Relaxed crystal structures

Zn3Sn2O7 (Cmc21), relaxed in HSE06:
{"group": "Cmc2_1", "cell": {"a": 18.781, "b": 5.332, "c": 5.312}, "sites": [["Zn", "4a", 0, 0.2457, 0], ["Zn", "8b", 0.2039, 0.2781, 0.0635], ["Sn", "8b", 0.1036, 0.2471, 0.5278], ["O", "4a", 0, 0.1219, 0.6203], ["O", "8b", 0.0748, 0.4195, 0.2007], ["O", "8b", 0.1348, 0.0824, 0.8542], ["O", "8b", 0.2053, 0.3669, 0.4382]]}

Sn2O3 (P21/c), relaxed in HSE06:
{"group": "P2_1/c", "cell": {"a": 11.485, "b": 4.84, "c": 5.756, "beta": 106.43}, "sites": [["Sn", "4e", 0.1186, 0.0028, 0.2241], ["Sn", "4e", 0.3594, -0.0016, 0.6852], ["O", "4e", 0.048, 0.6931, 0.3941], ["O", "4e", 0.1916, 0.3026, 0.0503], ["O", "4e", 0.2884, 0.6791, 0.8408]]}

HfSnO4 (Pmma), relaxed in HSE06:
{"group": "Pmma", "cell": {"a": 6.789, "b": 3.206, "c": 13.576}, "sites": [["Hf", "2e", 0.25, 0, 0.1257], ["Hf", "2f", 0.25, 0.5, 0.8734], ["Sn", "2e", 0.25, 0, 0.6241], ["Sn", "2f", 0.25, 0.5, 0.3769], ["O", "2e", 0.25, 0, 0.2802], ["O", "2e", 0.25, 0, 0.4727], ["O", "2e", 0.25, 0, 0.7753], ["O", "2e", 0.25, 0, 0.9714], ["O", "4j", 0.0558, 0.5, 0.1257], ["O", "4j", 0.0559, 0.5, 0.624]]}
